Relaxed structures: P63mc AlN(10-10) on I4/mmm Rb2HgO2(101)

4 cells of AlN(10-10) on 2 of Rb2HgO2(101), with [2-423] along [1-1-1]; the film is strained by +3.2% and −4.8% in the plane and +0.6% along its normal. The learned potential PET-MAD placed the film on the substrate, for up to three pairs of terminations. DFT then relaxed up to 6 Å on each side of the interface, with the rest of the substrate held and the rest of the film rigid, and the same atoms of each slab alone.

The interface (56 Al, 10 Hg, 56 N, 20 O and 20 Rb atoms), relaxed in r2SCAN+rVV10:
162
Lattice="2.0436 7.4183 0 -8.1744 0 0 0 0 51.2" pbc="T T F"
Rb -4.092 0.159 6.826
Rb -0.005 0.159 6.826
O -4.085 2.613 7.755
O 0.002 2.613 7.755
Hg -4.087 4.538 8.034
Hg 0 4.538 8.034
O -4.094 6.493 8.391
O -0.007 6.493 8.391
Rb -6.132 1.712 9.45
Rb -2.045 1.712 9.45
Rb -6.132 6.256 10.672
Rb -2.045 6.256 10.672
O -4.09 1.475 11.524
O -0.003 1.475 11.524
Hg -4.087 3.378 12.02
Hg 0 3.378 12.02
O -4.087 5.285 12.566
O 0 5.285 12.566
Rb -6.131 0.521 13.327
Rb -2.044 0.521 13.327
Rb -6.131 5.109 14.641
Rb -2.044 5.109 14.641
O -4.087 0.345 15.402
O 0 0.345 15.402
Hg -4.087 2.252 15.948
Hg 0 2.252 15.948
O -4.087 4.159 16.495
O 0 4.159 16.495
Rb -4.087 6.813 17.256
Rb 0 6.813 17.256
Rb -6.131 3.983 18.57
Rb -2.044 3.983 18.57
O -6.131 6.637 19.331
O -2.044 6.637 19.331
Hg -4.087 1.126 19.878
Hg 0 1.126 19.878
O -4.066 3.009 20.444
O -0.006 3.029 20.374
Rb -4.099 5.693 21.209
Rb -0.063 5.664 21.236
Rb -2.01 2.946 22.402
Rb -6.091 2.505 22.459
O -6.231 5.083 23.23
O -0.178 1.548 23.614
O -1.863 5.645 23.579
Hg 1.879 7.031 23.58
Hg -1.999 7.329 24.625
Rb -4.139 4.434 24.801
Rb 0.175 3.744 24.996
O -4.403 1.724 25.463
Al -4.707 2.098 27.17
N -0.208 1.671 27.35
N -5.861 3.547 27.312
N -0.686 7.151 27.334
N -3.263 5.343 27.353
Al -7.25 0.323 27.566
Al 0.453 5.841 27.644
Al -2.154 3.993 27.675
Al -1.82 1.139 28.105
Al -2.31 6.72 28.134
N -5.57 0.734 28.181
N -3.08 2.531 28.191
Al 0.796 2.973 28.189
Al -4.864 4.807 28.177
N -6.049 6.276 28.249
N -0.457 4.387 28.259
N -1.497 0.726 30.003
Al -5.882 1.147 30.021
N -7.101 2.571 30.037
Al -3.378 2.964 30.027
N -4.553 4.423 30.03
N -2.004 6.29 30.011
Al -0.802 4.856 30.083
Al 1.767 6.726 30.072
Al -3.082 0.207 30.903
N -4.303 1.633 30.925
Al -0.533 2.058 30.901
N -1.761 3.492 30.909
Al -6.144 3.912 30.912
N 0.814 5.357 30.917
Al -3.594 5.768 30.905
N -4.8 7.216 30.915
Al -7.178 0.21 32.722
N -0.214 1.648 32.722
Al -4.623 2.064 32.722
N -5.834 3.503 32.722
Al -2.068 3.919 32.722
N -3.28 5.357 32.722
Al 0.486 5.774 32.722
N -0.725 7.212 32.722
N -5.579 0.721 33.617
Al -1.813 1.137 33.618
N -3.024 2.575 33.617
Al 0.742 2.991 33.618
N -0.47 4.43 33.617
Al -4.878 4.846 33.618
N -6.09 6.284 33.617
Al -2.324 6.701 33.618
N -1.492 0.721 35.424
Al -5.9 1.137 35.423
N -7.111 2.575 35.424
Al -3.346 2.992 35.423
N -4.557 4.43 35.424
Al -0.791 4.846 35.423
N -2.002 6.285 35.424
Al 1.763 6.701 35.423
Al -3.09 0.21 36.32
N -4.301 1.648 36.319
Al -0.536 2.064 36.32
N -1.747 3.502 36.319
Al -6.156 3.919 36.32
N 0.807 5.357 36.319
Al -3.601 5.773 36.32
N -4.812 7.212 36.319
Al -7.178 0.21 38.125
N -0.214 1.648 38.126
Al -4.623 2.064 38.125
N -5.834 3.503 38.126
Al -2.068 3.919 38.125
N -3.28 5.357 38.126
Al 0.486 5.774 38.125
N -0.725 7.212 38.126
N -5.579 0.721 39.021
Al -1.813 1.137 39.021
N -3.024 2.575 39.021
Al 0.742 2.991 39.021
N -0.47 4.43 39.021
Al -4.878 4.846 39.021
N -6.09 6.284 39.021
Al -2.324 6.701 39.021
N -1.488 0.715 40.827
Al -5.892 1.129 40.833
N -7.107 2.57 40.827
Al -3.337 2.983 40.833
N -4.553 4.424 40.827
Al -0.783 4.838 40.833
N -1.999 6.279 40.827
Al 1.772 6.693 40.833
Al -3.096 0.217 41.679
N -4.301 1.649 41.719
Al -0.541 2.072 41.679
N -1.746 3.504 41.719
Al -6.161 3.927 41.679
N 0.808 5.358 41.719
Al -3.607 5.781 41.679
N -4.812 7.213 41.719
N -0.207 1.622 43.524
N -5.827 3.476 43.524
N -3.272 5.331 43.524
N -0.718 7.186 43.524
Al -7.158 0.192 43.598
Al -4.603 2.047 43.598
Al -2.049 3.901 43.598
Al 0.506 5.756 43.598
Al -1.88 1.22 44.181
Al 0.675 3.075 44.181
Al -4.945 4.93 44.181
Al -2.391 6.784 44.181
N -5.567 0.707 44.383
N -3.013 2.561 44.383
N -0.458 4.416 44.383
N -6.078 6.271 44.383

The strained slab of P63mc AlN(10-10) alone (56 Al and 56 N atoms), relaxed in r2SCAN+rVV10:
112
Lattice="2.0436 7.4183 0 -8.1744 0 0 0 0 30.24" pbc="T T F"
N -0.206 1.631 6.604
N -5.827 3.486 6.604
N -3.272 5.34 6.604
N -0.718 7.195 6.604
Al -7.253 0.287 6.807
Al -4.699 2.142 6.806
Al -2.145 3.996 6.807
Al 0.41 5.851 6.807
Al -1.795 1.117 7.386
Al 0.759 2.972 7.386
Al -4.861 4.827 7.386
Al -2.306 6.681 7.386
N -5.577 0.686 7.47
N -3.023 2.541 7.47
N -0.468 4.396 7.47
N -6.088 6.25 7.47
N -1.493 0.717 9.268
Al -5.91 1.139 9.306
N -7.113 2.572 9.268
Al -3.356 2.994 9.306
N -4.558 4.426 9.268
Al -0.802 4.848 9.306
N -2.004 6.281 9.268
Al 1.753 6.703 9.306
Al -3.085 0.199 10.151
N -4.304 1.638 10.164
Al -0.531 2.054 10.15
N -1.749 3.492 10.164
Al -6.15 3.908 10.151
N 0.805 5.347 10.164
Al -3.596 5.763 10.15
N -4.815 7.202 10.164
Al -7.181 0.206 11.97
N -0.217 1.644 11.97
Al -4.626 2.061 11.97
N -5.837 3.499 11.97
Al -2.072 3.915 11.97
N -3.283 5.353 11.97
Al 0.483 5.77 11.97
N -0.728 7.208 11.97
N -5.582 0.717 12.865
Al -1.816 1.133 12.866
N -3.027 2.571 12.865
Al 0.738 2.988 12.866
N -0.473 4.426 12.865
Al -4.881 4.842 12.866
N -6.093 6.28 12.865
Al -2.327 6.697 12.866
N -1.495 0.717 14.672
Al -5.903 1.133 14.671
N -7.114 2.571 14.672
Al -3.349 2.988 14.671
N -4.56 4.426 14.672
Al -0.794 4.842 14.671
N -2.006 6.281 14.672
Al 1.76 6.697 14.671
Al -3.093 0.206 15.567
N -4.305 1.644 15.567
Al -0.539 2.06 15.567
N -1.75 3.498 15.567
Al -6.159 3.915 15.567
N 0.804 5.353 15.567
Al -3.604 5.769 15.567
N -4.816 7.208 15.567
Al -7.181 0.206 17.373
N -0.217 1.644 17.373
Al -4.626 2.061 17.373
N -5.837 3.499 17.373
Al -2.072 3.915 17.373
N -3.283 5.353 17.373
Al 0.483 5.77 17.373
N -0.728 7.208 17.373
N -5.582 0.717 18.268
Al -1.816 1.133 18.269
N -3.027 2.571 18.268
Al 0.738 2.988 18.269
N -0.473 4.426 18.268
Al -4.881 4.842 18.269
N -6.093 6.28 18.268
Al -2.327 6.697 18.269
N -1.491 0.711 20.075
Al -5.895 1.125 20.081
N -7.111 2.566 20.075
Al -3.34 2.979 20.081
N -4.556 4.42 20.075
Al -0.786 4.834 20.081
N -2.002 6.275 20.075
Al 1.769 6.689 20.081
Al -3.099 0.213 20.927
Al -0.544 2.068 20.927
Al -6.164 3.923 20.927
Al -3.61 5.777 20.927
N -4.304 1.645 20.966
N -1.749 3.5 20.966
N 0.805 5.354 20.966
N -4.815 7.209 20.966
Al -7.161 0.188 22.846
N -0.21 1.618 22.772
Al -4.606 2.043 22.846
N -5.83 3.473 22.772
Al -2.052 3.897 22.846
N -3.275 5.327 22.772
Al 0.502 5.752 22.846
N -0.721 7.182 22.772
Al -1.883 1.217 23.429
Al 0.672 3.071 23.429
Al -4.948 4.926 23.429
Al -2.394 6.78 23.429
N -5.571 0.703 23.63
N -3.016 2.558 23.63
N -0.461 4.412 23.63
N -6.081 6.267 23.63
